Relaxed surfaces of Rh2InGa (P4/mmm)

Miller indices refer to the conventional cell with roughly a = 3.0 Å, c = 6.6 Å. A slab's termination, or an adsorbate's site, needn't be the most stable one. Unless it was free, the lattice is the bulk crystal's, which may come from another functional.

A (102) slab (7 Ga, 7 In and 14 Rh atoms), relaxed in r2SCAN+rVV10:
28
Lattice="2.9961 0 0 0 8.9207 0 0 0 27.8881" pbc="T T F"
In 1.498 6.127 7.046
Ga 1.498 1.637 7.25
Rh 0 3.721 7.334
Rh 0 8.462 7.524
Rh 0 1.673 9.495
In 1.498 4.031 9.5
Ga 1.498 8.464 9.518
Rh 0 6.326 9.614
Rh 0 8.472 11.621
Ga 1.498 6.361 11.677
In 1.498 1.905 11.766
Rh 0 4.228 11.824
Rh 0 6.41 13.78
Ga 1.498 4.324 13.944
In 1.498 8.785 13.944
Rh 0 2.238 14.108
Rh 0 4.42 16.064
In 1.498 6.744 16.123
Ga 1.498 2.288 16.212
Rh 0 0.176 16.267
Rh 0 2.322 18.274
Ga 1.498 0.185 18.37
In 1.498 4.618 18.388
Rh 0 6.975 18.393
Rh 0 0.187 20.364
Rh 0 4.927 20.554
Ga 1.498 7.012 20.638
In 1.498 2.521 20.842

A (001) slab (4 Ga, 4 In and 8 Rh atoms), relaxed in r2SCAN+rVV10:
16
Lattice="4.2372 0 0 0 4.2372 0 0 0 27.5568" pbc="T T F"
In 2.119 0 7.461
Rh 0 0 9.098
Rh 2.119 2.119 9.098
Ga 0 2.119 10.418
Ga 2.119 0 10.545
Rh 0 0 12.012
Rh 2.119 2.119 12.012
In 2.119 0 13.794
In 0 2.119 13.763
Rh 0 0 15.545
Rh 2.119 2.119 15.545
Ga 0 2.119 17.012
Ga 2.119 0 17.138
Rh 0 0 18.459
Rh 2.119 2.119 18.459
In 0 2.119 20.096

A (110) slab (7 Ga, 7 In and 14 Rh atoms), relaxed in r2SCAN+rVV10:
28
Lattice="4.2372 0 0 0 6.6084 0 0 0 27.0515" pbc="T T F"
In 2.119 0 6.893
Ga 2.119 3.304 7.099
Rh 0 1.812 7.261
Rh 0 4.797 7.261
In 0 0 9.243
Rh 2.119 1.814 9.323
Ga 0 3.304 9.293
Rh 2.119 4.794 9.323
In 2.119 0 11.4
Rh 0 1.817 11.413
Ga 2.119 3.304 11.399
Rh 0 4.792 11.413
In 0 0 13.526
Rh 2.119 1.824 13.526
Ga 0 3.304 13.526
Rh 2.119 4.784 13.526
Rh 0 1.817 15.639
Rh 0 4.792 15.639
In 2.119 0 15.651
Ga 2.119 3.304 15.653
Rh 2.119 1.814 17.729
Rh 2.119 4.794 17.729
In 0 0 17.809
Ga 0 3.304 17.758
Rh 0 1.812 19.791
Rh 0 4.797 19.791
Ga 2.119 3.304 19.953
In 2.119 0 20.158

A (103) slab (14 Ga, 14 In and 28 Rh atoms), relaxed in r2SCAN+rVV10:
56
Lattice="5.9923 0 0 0 11.1563 0 0 0 26.7633" pbc="T T F"
In 1.498 10.601 7.278
Rh 3.018 1.52 7.989
Rh 5.971 1.52 7.989
Ga 1.498 3.507 8.061
Ga 4.494 3.548 8.1
Rh 0.007 5.474 8.606
Rh 2.989 5.474 8.606
In 1.498 7.736 8.725
In 4.494 7.774 8.665
Rh 3.001 9.914 9.499
Rh 5.987 9.914 9.499
Ga 4.494 0.838 9.837
Ga 1.498 0.934 9.89
Rh 3.005 3.025 10.328
Rh 5.984 3.025 10.328
In 1.498 5.281 10.794
In 4.494 5.299 10.786
Rh 0.002 7.512 11.321
Rh 2.994 7.512 11.321
Ga 1.498 9.563 11.53
Ga 4.494 9.557 11.562
Rh 0.002 0.47 11.912
Rh 2.994 0.47 11.912
In 1.498 2.739 12.549
In 4.494 2.733 12.545
Rh 3.002 4.982 13.083
Rh 5.987 4.982 13.083
Ga 1.498 7.077 13.381
Ga 4.494 7.081 13.382
Rh 0.006 9.175 13.681
Rh 2.991 9.175 13.681
In 1.498 0.268 14.218
In 4.494 0.262 14.214
Rh 2.998 2.531 14.851
Rh 5.991 2.531 14.851
Ga 1.498 4.6 15.201
Ga 4.494 4.594 15.233
Rh 2.999 6.645 15.442
Rh 5.99 6.645 15.442
In 1.498 8.858 15.978
In 4.494 8.877 15.97
Rh 0.009 11.133 16.435
Rh 2.988 11.133 16.435
Ga 4.494 2.067 16.873
Ga 1.498 2.163 16.926
Rh 0.005 4.243 17.264
Rh 2.991 4.243 17.264
In 4.494 6.421 18.038
In 1.498 6.383 18.098
Rh 3.003 8.684 18.157
Rh 5.985 8.684 18.157
Ga 1.498 10.609 18.664
Ga 4.494 10.651 18.703
Rh 0.022 1.481 18.774
Rh 2.975 1.481 18.774
In 4.494 3.556 19.485
